Relaxed structures from a DFT study of these cases:
- MoO2Cl2 adsorbed on a full inhibitor layer of (dimethylamino)trimethylsilane (bound by SiMe3(NMe2) + H* → SiC3H9* + C2H7N; 2.8 per nm²), less one molecule per cell, on amorphous SiO2 with 4.1 OH per nm²
- the reaction O-H* + MoO2Cl2 → O-MoO2Cl* + HCl at a full inhibitor layer of (dimethylamino)trimethylsilane (bound by SiMe3(NMe2) + H* → SiC3H9* + C2H7N; 2.8 per nm²), less one molecule per cell, on amorphous SiO2 with 4.1 OH per nm²
- the reaction O-[C3H9Si]* + MoO2Cl2 → O-MoO2Cl* + [C3H9Si]Cl at a full inhibitor layer of (dimethylamino)trimethylsilane (bound by SiMe3(NMe2) + H* → SiC3H9* + C2H7N; 2.8 per nm²), less one molecule per cell, on amorphous SiO2 with 4.1 OH per nm²
- the reaction O-[C3H9Si]* + MoO2Cl2 → O-MoOCl2(O[C3H9Si])* at a full inhibitor layer of (dimethylamino)trimethylsilane (bound by SiMe3(NMe2) + H* → SiC3H9* + C2H7N; 2.8 per nm²) on amorphous SiO2 with 4.1 OH per nm²
- the reaction O-H* + MoO2Cl2 → O-MoO2Cl* + HCl at a full inhibitor layer of (dimethylamino)trimethylsilane (bound by SiMe3(NMe2) + H* → SiC3H9* + C2H7N; 2.8 per nm²) on amorphous SiO2 with 4.1 OH per nm²
- MoO2Cl2 adsorbed on a full inhibitor layer of (dimethylamino)trimethylsilane (bound by SiMe3(NMe2) + H* → SiC3H9* + C2H7N; 2.8 per nm²) on amorphous SiO2 with 4.1 OH per nm²

They can include metastable forms and reference structures, such as a clean host or a free molecule. Learned potentials proposed many of the starting structures, and made any amorphous part.

A slab (C12Cl2H44MoO62Si33), relaxed in r2SCAN+rVV10 with the first 34 atoms held:
154
Lattice="12.0481 0 0 -0.1842 12.0409 0 0 0 27.5" pbc="T T F"
H 6.495 8.504 6
H 1.397 2.37 6.221
H 5.891 4.253 6.189
H 11.44 11.547 6.235
O 0.269 11.591 6.618
O 0.771 2.226 6.933
O 8.161 3.645 7.092
H 10.633 4.226 7.212
Si 6.606 3.958 7.436
Si 6.571 8.685 7.449
Si 0.771 0.764 7.654
O 7.192 10.182 7.743
H 2.94 4.14 7.884
Si 9.444 3.98 8.027
O 5.941 2.668 8.148
O 7.549 7.546 8.092
O 5.076 8.57 8.086
O 2.237 0.405 8.21
O 6.488 5.182 8.481
O 9.145 0.083 8.704
O 11.695 0.874 8.784
O 9.067 5.368 8.81
O 3.884 10.753 8.875
O 9.703 2.679 8.951
Si 7.654 6.183 8.968
Si 7.948 10.878 9
Si 3.326 0.06 9.347
Si 10.2 1.178 9.301
Si 4.285 9.267 9.312
O 8.806 9.659 9.647
O 2.968 8.441 9.835
O 6.863 11.426 10.101
O 5.329 9.28 10.562
O 2.308 11.819 10.685
Si 3.009 4.309 9.328
O 3.042 5.903 9.474
O 4.474 1.16 9.663
Si 5.357 2.517 9.662
O 4.364 3.736 9.99
O 1.779 3.638 10.145
O 7.297 6.464 10.512
Si 2.858 7.029 10.584
O 6.525 2.654 10.791
O 10.335 1.099 10.902
Si 9.178 9.468 11.219
O 1.412 6.792 11.284
O 10.657 10.02 11.47
O 11.726 3.282 11.563
O 4.119 7.06 11.616
Si 1.291 3.34 11.662
O 9.004 7.954 11.741
Si 7.101 11.483 11.723
O 9.046 3.171 11.761
Si 10.456 2.355 11.931
Si 4.983 8.413 11.935
O 7.924 0.876 12.029
Si 7.606 2.452 11.978
Si 7.671 7.053 11.962
Si 1.963 0.331 12.092
O 8.168 10.354 12.107
O 1.979 1.958 12.194
O 0.257 11.91 12.237
O 6.413 7.938 12.527
O 1.702 4.583 12.653
Si 1.166 6.12 12.743
Si 11.453 10.642 12.721
O 5.904 11.306 12.808
O 4.023 9.295 12.9
O 7.989 5.859 12.989
O 0.415 9.438 13.119
O 2.65 11.624 13.225
O 11.69 6.127 13.31
O 10.758 1.795 13.406
O 7.104 2.804 13.491
O 1.912 7.18 13.745
Si 3.313 10.328 13.932
O 10.488 11.217 13.906
Si 1.136 8.536 14.249
Si 10.327 0.676 14.489
O 9.419 4.188 14.464
Si 8.599 5.599 14.467
Si 5.877 11.349 14.459
O 8.743 0.926 14.717
Si 7.431 1.858 14.788
Si 11.247 6.599 14.819
O 9.648 6.795 14.825
O 2.257 9.513 14.872
O 4.401 10.912 14.941
O 6.195 0.84 14.951
H 5.742 7.481 15.031
H 10.046 4.07 15.189
O -0.073 8.014 15.191
O 6.899 10.35 15.184
H 1.931 0.325 15.349
O 7.442 5.664 15.593
H 4.688 3.518 15.657
H 6.915 4.866 15.699
H 4.398 8.314 15.848
O 11.088 0.935 15.876
O 11.729 5.537 15.938
H 4.518 5.248 16.024
C 5.426 7.963 15.956
O 7.432 2.802 16.11
H 11.426 10.02 16.169
H 3.173 4.141 16.287
H 8.878 8.542 16.322
C 1.801 0.648 16.382
H 2.003 1.722 16.409
C 4.259 4.241 16.356
Si 6.55 9.351 16.49
H 2.513 6.547 16.562
H 5.438 7.199 16.738
H 2.565 0.144 16.98
Si 0.084 0.279 16.995
C 8.184 8.76 17.134
C 11.599 10.504 17.127
H 1.627 7.947 17.172
C 1.844 6.894 17.353
Si 0.283 5.878 17.47
H 4.651 10.598 17.499
H 0.373 9.985 17.629
H 4.98 1.433 17.707
H 1.453 3.702 17.746
O 9.348 3.933 17.711
H 8.065 7.846 17.722
H 10.701 10.353 17.732
H 8.632 9.52 17.777
C 5.638 10.273 17.836
Cl 8.409 0.795 17.91
Mo 7.943 3.058 17.922
H 10.798 7.757 17.941
H 11.782 3.596 18.109
Si 4.83 3.881 18.089
O 6.506 4.181 18.082
C 0.619 4.22 18.225
H 6.183 11.14 18.208
H 2.392 6.835 18.296
C 11.048 6.814 18.433
C 4.595 2.084 18.499
H 10.129 6.237 18.546
H 3.528 1.863 18.596
C 11.866 1.003 18.7
H 5.491 9.592 18.681
H 10.989 1.646 18.759
H 0.677 1.582 19.041
H 4.438 6.047 19.198
H 0.83 4.292 19.295
H 11.708 0.188 19.411
H 5.075 1.811 19.442
C 4.199 5.005 19.418
H 11.423 7.054 19.432
H 3.118 4.916 19.536
Cl 7.984 2.846 20.238
H 4.669 4.744 20.369

A slab (C9Cl2H36MoO62Si32), relaxed in r2SCAN+rVV10 with the first 34 atoms held:
142
Lattice="12.0481 0 0 -0.1842 12.0409 0 0 0 27.5" pbc="T T F"
H 6.495 8.504 6
H 1.397 2.37 6.221
H 5.891 4.253 6.189
H 11.44 11.547 6.235
O 0.269 11.591 6.618
O 0.771 2.226 6.933
O 8.161 3.645 7.092
H 10.633 4.226 7.212
Si 6.606 3.958 7.436
Si 6.571 8.685 7.449
Si 0.771 0.764 7.654
O 7.192 10.182 7.743
H 2.94 4.14 7.884
Si 9.444 3.98 8.027
O 5.941 2.668 8.148
O 7.549 7.546 8.092
O 5.076 8.57 8.086
O 2.237 0.405 8.21
O 6.488 5.182 8.481
O 9.145 0.083 8.704
O 11.695 0.874 8.784
O 9.067 5.368 8.81
O 3.884 10.753 8.875
O 9.703 2.679 8.951
Si 7.654 6.183 8.968
Si 7.948 10.878 9
Si 3.326 0.06 9.347
Si 10.2 1.178 9.301
Si 4.285 9.267 9.312
O 8.806 9.659 9.647
O 2.968 8.441 9.835
O 6.863 11.426 10.101
O 5.329 9.28 10.562
O 2.308 11.819 10.685
Si 3.012 4.303 9.33
O 3.025 5.898 9.465
O 4.471 1.163 9.661
Si 5.358 2.516 9.659
O 4.376 3.744 9.988
O 1.799 3.615 10.158
O 7.283 6.455 10.512
Si 2.855 7.024 10.58
O 6.543 2.64 10.765
O 10.339 1.094 10.906
Si 9.211 9.477 11.21
O 1.414 6.784 11.289
O 10.697 10.003 11.484
O 11.74 3.269 11.561
O 4.135 7.042 11.591
O 9.051 3.181 11.749
Si 1.306 3.323 11.677
O 9.007 7.957 11.701
Si 7.117 11.477 11.72
Si 10.456 2.361 11.924
Si 7.669 7.076 11.937
Si 4.974 8.408 11.921
Si 7.608 2.462 11.969
Si 1.996 0.3 12.129
O 7.908 0.879 12.065
O 8.202 10.364 12.09
O 1.978 1.933 12.213
O 0.305 11.846 12.347
O 6.412 7.96 12.531
O 1.705 4.58 12.657
Si 1.185 6.125 12.761
Si 11.394 10.639 12.798
O 5.917 11.23 12.783
O 4 9.263 12.881
O 7.982 5.935 13.029
O 2.735 11.623 13.254
O 10.702 1.858 13.428
O 7.092 2.873 13.449
O 11.72 6.125 13.366
O 0.236 9.405 13.358
O 1.937 7.21 13.723
O 10.308 11.292 13.823
Si 3.364 10.298 13.954
Si 1.149 8.507 14.352
Si 5.935 11.336 14.431
Si 10.228 0.731 14.492
Si 8.333 6.152 14.603
H 4.334 3.312 14.698
O 9.672 7.076 14.682
O 6.106 0.861 14.818
O 8.685 1.131 14.825
Si 7.29 1.951 14.788
H 5.11 4.898 14.761
Si 11.207 6.635 14.837
H 6.593 7.51 14.816
O 2.292 9.504 14.882
O 4.52 10.764 14.956
O 7.115 10.519 15.139
O 7.081 6.862 15.337
C 4.604 4.138 15.361
O 8.775 4.801 15.371
O 0.087 7.847 15.389
H 8.124 4.152 15.726
H 3.674 4.57 15.74
O 11.055 0.798 15.84
H 10.503 4.885 15.941
O 11.327 5.421 15.947
H 1.91 2.101 16.021
O 7.094 2.925 16.069
H 0.578 3.21 16.342
H 9.926 10.315 16.341
H 9.316 8.662 16.358
H 1.511 11.277 16.391
C 1.145 2.375 16.754
Si 5.668 3.545 16.767
C 9.227 9.635 16.834
Si 7.505 10.3 16.766
Si 0.038 0.927 17.126
H 4.493 1.372 17.115
H 6.207 8.189 17.092
H 0.224 10.52 17.335
C 0.855 11.409 17.253
H 8.386 0.59 17.351
H 6.742 5.696 17.401
Cl 1.824 5.917 17.425
H 6.643 0.367 17.549
C 6.236 9.181 17.54
H 5.238 9.622 17.471
H 1.659 2.732 17.648
C 4.794 2.22 17.733
C 7.43 11.928 17.666
C 6.23 4.884 17.917
H 9.546 9.521 17.873
O 10.685 7.03 18.086
H 1.492 11.442 18.141
H 3.888 2.66 18.159
O 10.872 4.299 18.262
Mo 11.745 5.742 18.295
H 5.367 5.314 18.432
H 5.401 1.855 18.563
H 10.32 1.93 18.554
H 6.467 9.053 18.602
C 11.055 1.131 18.657
H 6.903 4.478 18.677
H 7.571 11.742 18.735
H 10.525 0.201 18.877
H 11.682 1.369 19.519
Cl 0.316 5.902 20.465

A slab (C9Cl2H36MoO62Si32), relaxed in r2SCAN+rVV10 with the first 34 atoms held:
142
Lattice="12.0481 0 0 -0.1842 12.0409 0 0 0 27.5" pbc="T T F"
H 6.495 8.504 6
H 1.397 2.37 6.221
H 5.891 4.253 6.189
H 11.44 11.547 6.235
O 0.269 11.591 6.618
O 0.771 2.226 6.933
O 8.161 3.645 7.092
H 10.633 4.226 7.212
Si 6.606 3.958 7.436
Si 6.571 8.685 7.449
Si 0.771 0.764 7.654
O 7.192 10.182 7.743
H 2.94 4.14 7.884
Si 9.444 3.98 8.027
O 5.941 2.668 8.148
O 7.549 7.546 8.092
O 5.076 8.57 8.086
O 2.237 0.405 8.21
O 6.488 5.182 8.481
O 9.145 0.083 8.704
O 11.695 0.874 8.784
O 9.067 5.368 8.81
O 3.884 10.753 8.875
O 9.703 2.679 8.951
Si 7.654 6.183 8.968
Si 7.948 10.878 9
Si 3.326 0.06 9.347
Si 10.2 1.178 9.301
Si 4.285 9.267 9.312
O 8.806 9.659 9.647
O 2.968 8.441 9.835
O 6.863 11.426 10.101
O 5.329 9.28 10.562
O 2.308 11.819 10.685
Si 3.011 4.303 9.327
O 3.039 5.899 9.454
O 4.472 1.16 9.661
Si 5.355 2.515 9.656
O 4.371 3.739 9.991
O 1.792 3.619 10.148
O 7.295 6.45 10.518
Si 2.862 7.02 10.571
O 6.543 2.639 10.758
O 10.344 1.101 10.908
Si 9.216 9.482 11.211
O 1.417 6.775 11.268
O 10.694 10.023 11.502
O 11.734 3.284 11.56
O 4.142 7.037 11.583
O 9.043 3.185 11.747
Si 1.302 3.328 11.668
O 9.014 7.964 11.7
Si 7.115 11.476 11.72
Si 10.452 2.374 11.919
Si 7.678 7.081 11.943
Si 4.975 8.405 11.919
Si 7.601 2.462 11.964
Si 2.001 0.293 12.132
O 7.903 0.88 12.067
O 8.204 10.367 12.091
O 1.956 1.926 12.194
O 0.334 11.796 12.408
O 6.416 7.966 12.527
O 1.722 4.58 12.644
Si 1.195 6.128 12.746
Si 11.373 10.623 12.844
O 5.92 11.217 12.786
O 3.995 9.259 12.874
O 7.999 5.965 13.056
O 2.783 11.65 13.243
O 10.695 1.871 13.425
O 7.07 2.875 13.438
O 11.741 6.129 13.356
O 0.124 9.347 13.444
O 1.957 7.224 13.692
Si 3.361 10.301 13.943
O 10.295 11.314 13.856
Si 1.135 8.477 14.37
Si 5.93 11.325 14.431
Si 10.208 0.761 14.498
H 4.301 3.445 14.58
Si 8.357 6.194 14.63
H 5.24 4.939 14.667
O 9.731 7.056 14.729
O 6.087 0.853 14.809
O 8.663 1.154 14.827
Si 7.259 1.955 14.778
H 6.664 7.625 14.819
O 2.245 9.542 14.842
H 1.836 1.668 14.868
Si 11.252 6.535 14.877
O 4.521 10.737 14.957
H 0.901 3.13 15.228
C 4.63 4.244 15.25
O 7.119 10.528 15.153
O 7.129 6.969 15.349
O 8.709 4.828 15.412
O 0.177 7.727 15.453
H 3.74 4.783 15.581
C 1.424 2.28 15.673
H 8.032 4.186 15.715
O 11.012 0.865 15.869
H 10.53 4.794 15.946
O 11.366 5.286 15.896
O 7.029 2.928 16.055
H 2.269 2.675 16.239
H 9.259 8.601 16.442
H 9.936 10.23 16.421
H 1.249 11.148 16.546
Si 5.592 3.573 16.694
Si 0.286 1.298 16.766
Si 7.492 10.314 16.782
H 4.408 1.396 16.948
C 9.191 9.588 16.896
H 6.174 8.232 17.147
H 8.485 0.57 17.348
H 6.669 5.698 17.394
O 2.663 8.335 17.404
H 5.19 9.673 17.423
C 0.906 11.775 17.372
H 6.732 0.449 17.544
C 4.672 2.232 17.599
C 6.184 9.241 17.558
C 7.489 11.956 17.669
Cl 2.001 5.197 17.811
H 11.297 3.267 17.862
C 6.132 4.887 17.887
H 3.749 2.643 18.016
H 9.46 9.497 17.952
H 0.209 11.183 17.972
H 1.777 11.998 17.995
C 11.714 2.314 18.197
H 5.26 1.85 18.436
H 5.261 5.323 18.382
Mo 1.89 7.334 18.504
H 6.366 9.159 18.634
H 10.939 1.776 18.748
H 6.775 4.464 18.662
H 7.615 11.768 18.739
H 0.475 2.539 18.896
Cl 11.837 8.032 18.885
O 2.753 7.462 19.935

A slab (C9Cl2H36MoO62Si32), relaxed in r2SCAN+rVV10 with the first 34 atoms held:
142
Lattice="12.0481 0 0 -0.1842 12.0409 0 0 0 27.5" pbc="T T F"
H 6.495 8.504 6
H 1.397 2.37 6.221
H 5.891 4.253 6.189
H 11.44 11.547 6.235
O 0.269 11.591 6.618
O 0.771 2.226 6.933
O 8.161 3.645 7.092
H 10.633 4.226 7.212
Si 6.606 3.958 7.436
Si 6.571 8.685 7.449
Si 0.771 0.764 7.654
O 7.192 10.182 7.743
H 2.94 4.14 7.884
Si 9.444 3.98 8.027
O 5.941 2.668 8.148
O 7.549 7.546 8.092
O 5.076 8.57 8.086
O 2.237 0.405 8.21
O 6.488 5.182 8.481
O 9.145 0.083 8.704
O 11.695 0.874 8.784
O 9.067 5.368 8.81
O 3.884 10.753 8.875
O 9.703 2.679 8.951
Si 7.654 6.183 8.968
Si 7.948 10.878 9
Si 3.326 0.06 9.347
Si 10.2 1.178 9.301
Si 4.285 9.267 9.312
O 8.806 9.659 9.647
O 2.968 8.441 9.835
O 6.863 11.426 10.101
O 5.329 9.28 10.562
O 2.308 11.819 10.685
Si 3.014 4.303 9.327
O 3.05 5.899 9.446
O 4.472 1.159 9.661
Si 5.356 2.515 9.655
O 4.371 3.737 9.992
O 1.792 3.625 10.148
O 7.296 6.453 10.517
Si 2.864 7.018 10.565
O 6.544 2.64 10.755
O 10.338 1.101 10.908
O 1.414 6.772 11.248
Si 9.214 9.482 11.211
O 10.692 10.028 11.494
O 11.734 3.278 11.555
O 4.14 7.035 11.583
Si 1.302 3.329 11.667
O 9.013 7.965 11.707
Si 7.113 11.475 11.72
O 9.039 3.185 11.754
Si 10.45 2.373 11.92
Si 7.677 7.079 11.946
Si 4.974 8.404 11.918
Si 7.596 2.462 11.966
Si 2.003 0.298 12.131
O 7.897 0.88 12.067
O 8.203 10.368 12.09
O 1.972 1.933 12.193
O 0.324 11.827 12.39
O 6.413 7.962 12.53
O 1.71 4.586 12.644
Si 1.18 6.134 12.726
Si 11.375 10.643 12.827
O 5.92 11.212 12.788
O 3.99 9.255 12.873
O 7.989 5.952 13.051
O 2.766 11.638 13.249
O 11.718 6.152 13.313
O 10.695 1.877 13.428
O 7.052 2.873 13.437
O 0.156 9.383 13.416
O 1.942 7.229 13.674
O 10.296 11.32 13.846
Si 3.359 10.293 13.948
Si 1.128 8.485 14.353
Si 5.934 11.318 14.435
Si 10.2 0.764 14.496
Si 8.345 6.154 14.63
H 4.285 3.381 14.653
O 9.71 7.028 14.73
O 6.077 0.846 14.811
O 8.651 1.152 14.808
Si 7.246 1.953 14.776
H 5.091 4.949 14.809
Si 11.241 6.539 14.844
H 6.627 7.548 14.822
H 1.762 1.634 14.859
O 2.255 9.523 14.86
O 4.527 10.72 14.959
O 7.134 10.534 15.153
H 0.93 3.14 15.288
C 4.555 4.171 15.359
O 8.719 4.786 15.397
O 7.106 6.907 15.359
O 0.138 7.752 15.412
C 1.412 2.247 15.693
H 8.039 4.159 15.726
H 3.623 4.605 15.73
O 11.422 5.28 15.842
O 10.985 0.862 15.875
H 10.612 4.752 15.919
O 7.021 2.916 16.06
H 2.292 2.574 16.248
H 9.988 10.148 16.279
H 9.267 8.547 16.434
H 1.239 11.159 16.584
Si 0.253 1.296 16.786
Si 5.587 3.508 16.757
C 9.254 9.558 16.834
Si 7.571 10.328 16.767
H 4.468 1.299 17.011
Cl 3.163 7.368 17.067
H 6.186 8.293 17.13
H 8.655 0.546 17.343
H 6.55 5.692 17.432
C 0.856 11.769 17.406
H 6.895 0.505 17.507
H 5.292 9.765 17.541
C 6.27 9.28 17.587
C 7.625 11.969 17.649
C 4.722 2.136 17.666
H 11.267 3.275 17.865
C 6.142 4.82 17.945
H 9.583 9.517 17.877
O 1.996 4.537 18.02
H 0.139 11.164 17.966
H 3.794 2.527 18.091
H 1.698 11.992 18.068
C 11.662 2.315 18.204
H 5.327 1.759 18.494
Mo 1.964 6.141 18.518
H 6.905 4.425 18.621
H 5.306 5.156 18.563
H 6.519 9.135 18.642
H 10.865 1.786 18.732
H 7.721 11.777 18.722
Cl 11.904 6.85 18.827
H 0.41 2.528 18.921
O 2.754 6.186 19.996

A slab (C9H36O60Si32), relaxed in r2SCAN+rVV10 with the first 34 atoms held:
137
Lattice="12.0481 0 0 -0.1842 12.0409 0 0 0 27.5" pbc="T T F"
H 6.495 8.504 6
H 1.397 2.37 6.221
H 5.891 4.253 6.189
H 11.44 11.547 6.235
O 0.269 11.591 6.618
O 0.771 2.226 6.933
O 8.161 3.645 7.092
H 10.633 4.226 7.212
Si 6.606 3.958 7.436
Si 6.571 8.685 7.449
Si 0.771 0.764 7.654
O 7.192 10.182 7.743
H 2.94 4.14 7.884
Si 9.444 3.98 8.027
O 5.941 2.668 8.148
O 7.549 7.546 8.092
O 5.076 8.57 8.086
O 2.237 0.405 8.21
O 6.488 5.182 8.481
O 9.145 0.083 8.704
O 11.695 0.874 8.784
O 9.067 5.368 8.81
O 3.884 10.753 8.875
O 9.703 2.679 8.951
Si 7.654 6.183 8.968
Si 7.948 10.878 9
Si 3.326 0.06 9.347
Si 10.2 1.178 9.301
Si 4.285 9.267 9.312
O 8.806 9.659 9.647
O 2.968 8.441 9.835
O 6.863 11.426 10.101
O 5.329 9.28 10.562
O 2.308 11.819 10.685
Si 3.013 4.303 9.327
O 3.04 5.898 9.453
O 4.472 1.16 9.661
Si 5.356 2.516 9.656
O 4.372 3.74 9.99
O 1.795 3.616 10.148
O 7.289 6.453 10.516
Si 2.86 7.02 10.57
O 6.542 2.639 10.758
O 10.337 1.099 10.907
Si 9.213 9.48 11.211
O 1.414 6.776 11.261
O 10.693 10.013 11.501
O 11.738 3.276 11.555
O 4.138 7.038 11.584
O 9.042 3.187 11.746
Si 1.305 3.326 11.668
O 9.007 7.962 11.703
Si 7.115 11.476 11.719
Si 10.451 2.374 11.916
Si 7.671 7.079 11.943
Si 4.971 8.406 11.919
Si 7.601 2.464 11.964
Si 1.994 0.295 12.13
O 7.898 0.881 12.071
O 8.205 10.369 12.091
O 1.97 1.929 12.2
O 0.31 11.832 12.373
O 6.41 7.963 12.53
O 1.716 4.583 12.642
Si 1.184 6.13 12.738
Si 11.38 10.64 12.827
O 5.917 11.214 12.782
O 3.99 9.258 12.877
O 7.985 5.953 13.047
O 11.727 6.136 13.335
O 2.742 11.625 13.256
O 10.69 1.878 13.423
O 7.071 2.878 13.44
O 0.183 9.396 13.417
O 1.946 7.224 13.685
O 10.299 11.317 13.847
Si 3.353 10.288 13.955
Si 1.134 8.483 14.363
Si 5.929 11.325 14.427
Si 10.21 0.762 14.493
Si 8.352 6.162 14.622
H 4.25 3.524 14.662
O 9.713 7.039 14.718
O 6.086 0.852 14.804
O 8.665 1.152 14.827
Si 7.259 1.953 14.776
H 5.203 5.009 14.778
H 6.633 7.554 14.823
H 1.886 1.81 14.934
Si 11.243 6.542 14.861
O 2.271 9.505 14.882
O 4.52 10.74 14.956
O 7.122 10.533 15.148
H 0.802 3.193 15.176
C 4.612 4.291 15.352
O 8.725 4.792 15.387
O 7.116 6.913 15.357
O 0.135 7.762 15.416
C 1.369 2.411 15.686
H 8.047 4.163 15.712
H 3.738 4.819 15.741
O 11.025 0.861 15.856
H 10.568 4.78 15.927
O 11.389 5.296 15.877
O 7.027 2.918 16.057
H 2.133 2.908 16.287
H 9.96 10.199 16.341
H 9.259 8.583 16.388
H 1.339 11.29 16.547
Si 5.611 3.558 16.738
Si 0.265 1.374 16.761
C 9.222 9.57 16.844
Si 7.53 10.317 16.767
H 4.404 1.392 16.929
H 6.169 8.259 17.114
H 8.561 0.554 17.347
C 0.965 11.898 17.375
H 6.805 0.468 17.53
H 6.733 5.643 17.468
H 5.242 9.72 17.486
C 4.675 2.204 17.607
C 6.226 9.251 17.561
C 7.551 11.955 17.66
H 11.13 3.27 17.835
H 9.528 9.473 17.89
H 2.007 0.128 17.996
H 3.752 2.616 18.024
C 6.194 4.83 17.956
H 0.303 11.269 17.975
C 11.621 2.358 18.181
H 5.247 1.787 18.438
H 5.341 5.27 18.478
H 6.452 9.123 18.624
H 10.891 1.77 18.742
H 6.848 4.379 18.706
H 7.665 11.761 18.731
H 0.364 2.657 18.874

A slab (C9H36O60Si32), relaxed in r2SCAN+rVV10 with the first 34 atoms held:
137
Lattice="12.0481 0 0 -0.1842 12.0409 0 0 0 27.5" pbc="T T F"
H 6.495 8.504 6
H 1.397 2.37 6.221
H 5.891 4.253 6.189
H 11.44 11.547 6.235
O 0.269 11.591 6.618
O 0.771 2.226 6.933
O 8.161 3.645 7.092
H 10.633 4.226 7.212
Si 6.606 3.958 7.436
Si 6.571 8.685 7.449
Si 0.771 0.764 7.654
O 7.192 10.182 7.743
H 2.94 4.14 7.884
Si 9.444 3.98 8.027
O 5.941 2.668 8.148
O 7.549 7.546 8.092
O 5.076 8.57 8.086
O 2.237 0.405 8.21
O 6.488 5.182 8.481
O 9.145 0.083 8.704
O 11.695 0.874 8.784
O 9.067 5.368 8.81
O 3.884 10.753 8.875
O 9.703 2.679 8.951
Si 7.654 6.183 8.968
Si 7.948 10.878 9
Si 3.326 0.06 9.347
Si 10.2 1.178 9.301
Si 4.285 9.267 9.312
O 8.806 9.659 9.647
O 2.968 8.441 9.835
O 6.863 11.426 10.101
O 5.329 9.28 10.562
O 2.308 11.819 10.685
Si 3.014 4.302 9.327
O 3.041 5.898 9.452
O 4.471 1.161 9.661
Si 5.356 2.515 9.656
O 4.374 3.74 9.991
O 1.797 3.615 10.149
O 7.289 6.453 10.515
Si 2.86 7.019 10.569
O 6.543 2.637 10.758
O 10.337 1.099 10.907
Si 9.212 9.479 11.212
O 1.414 6.774 11.26
O 10.692 10.013 11.501
O 11.739 3.275 11.556
O 4.138 7.038 11.585
O 9.042 3.187 11.745
Si 1.307 3.325 11.669
O 9.008 7.961 11.704
Si 7.114 11.476 11.719
Si 10.452 2.374 11.916
Si 7.671 7.078 11.943
Si 4.972 8.405 11.919
Si 7.602 2.463 11.965
Si 1.994 0.294 12.13
O 7.9 0.88 12.072
O 8.202 10.367 12.091
O 1.971 1.929 12.202
O 0.309 11.832 12.373
O 6.41 7.962 12.531
O 1.718 4.582 12.642
Si 1.185 6.129 12.737
Si 11.379 10.64 12.827
O 5.915 11.216 12.781
O 3.992 9.256 12.878
O 7.986 5.95 13.045
O 11.728 6.133 13.334
O 2.741 11.622 13.256
O 10.689 1.877 13.424
O 7.07 2.876 13.439
O 0.182 9.396 13.417
O 1.945 7.224 13.685
O 10.297 11.316 13.846
Si 3.352 10.286 13.955
Si 1.133 8.482 14.363
Si 5.927 11.325 14.427
Si 10.209 0.761 14.493
Si 8.352 6.158 14.62
H 4.245 3.529 14.671
O 9.714 7.035 14.717
O 6.085 0.852 14.804
O 8.664 1.151 14.829
Si 7.259 1.952 14.776
H 5.198 5.014 14.79
H 6.63 7.545 14.816
H 1.891 1.812 14.943
Si 11.244 6.539 14.86
O 2.27 9.504 14.883
O 4.519 10.74 14.956
O 7.122 10.535 15.145
H 0.799 3.192 15.17
C 4.609 4.293 15.363
O 8.724 4.789 15.387
O 7.116 6.909 15.354
O 0.134 7.759 15.415
C 1.366 2.416 15.688
H 8.046 4.16 15.712
H 3.735 4.82 15.756
O 11.026 0.858 15.855
H 10.569 4.778 15.926
O 11.389 5.293 15.876
O 7.027 2.917 16.058
H 2.124 2.92 16.291
H 9.291 8.634 16.308
H 9.975 10.256 16.397
H 1.345 11.302 16.564
Si 5.612 3.554 16.744
Si 0.26 1.379 16.764
C 9.232 9.585 16.834
Si 7.535 10.318 16.764
H 4.403 1.39 16.93
H 6.193 8.248 17.112
H 8.546 0.56 17.352
C 0.962 11.91 17.388
H 6.79 0.457 17.534
H 6.737 5.636 17.476
H 5.251 9.702 17.48
C 4.676 2.2 17.61
C 6.24 9.242 17.558
C 7.542 11.953 17.662
H 11.106 3.27 17.822
H 9.512 9.415 17.877
H 1.999 0.145 18.015
H 3.753 2.613 18.026
C 6.199 4.822 17.964
H 0.299 11.278 17.984
C 11.606 2.367 18.176
H 5.247 1.781 18.441
H 5.349 5.26 18.493
H 6.466 9.118 18.621
H 10.882 1.776 18.741
H 6.858 4.368 18.709
H 7.657 11.756 18.733
H 0.345 2.68 18.866
